Relaxed structures: Fm-3m Al(111) on R-3m YOF(0001)

7 cells of Al(111) on 4 of YOF(0001), with [3-1-2] along [1-210]; the film is strained by +1.8% and +1.8% in the plane and −1.2% along its normal. The learned potential PET-MAD placed the film on the substrate, for up to three pairs of terminations. DFT then relaxed up to 6 Å on each side of the interface, with the rest of the substrate held and the rest of the film rigid, and the same atoms of each slab alone.

The strained slab of Fm-3m Al(111) alone (Al42), relaxed in r2SCAN+rVV10:
42
Lattice="7.5721 0 0 -3.786 6.5576 0 0 0 25.6" pbc="T T F"
Al 7.258 0.036 7.056
Al 2.39 0.973 7.056
Al 5.095 1.91 7.056
Al 0.227 2.847 7.056
Al 2.931 3.783 7.056
Al -1.936 4.72 7.056
Al 0.768 5.657 7.056
Al 5.654 0.348 9.369
Al 0.786 1.284 9.369
Al 3.491 2.221 9.369
Al -1.377 3.158 9.369
Al 1.327 4.095 9.369
Al 4.032 5.032 9.369
Al -0.836 5.968 9.369
Al 4.037 0.656 11.665
Al -0.831 1.592 11.665
Al 1.873 2.529 11.665
Al 4.577 3.466 11.665
Al -0.29 4.403 11.665
Al 2.414 5.34 11.665
Al -2.454 6.276 11.665
Al 7.282 0.031 13.934
Al 2.414 0.968 13.934
Al 5.118 1.905 13.934
Al 0.251 2.841 13.934
Al 2.955 3.778 13.934
Al -1.913 4.715 13.934
Al 0.791 5.652 13.934
Al 5.664 0.344 16.2
Al 0.796 1.281 16.2
Al 3.501 2.218 16.2
Al -1.367 3.155 16.2
Al 1.337 4.092 16.2
Al 4.042 5.028 16.2
Al -0.826 5.965 16.2
Al 4.046 0.652 18.494
Al -0.821 1.589 18.494
Al 1.883 2.526 18.494
Al 4.587 3.462 18.494
Al -0.281 4.399 18.494
Al 2.424 5.336 18.494
Al -2.444 6.273 18.494
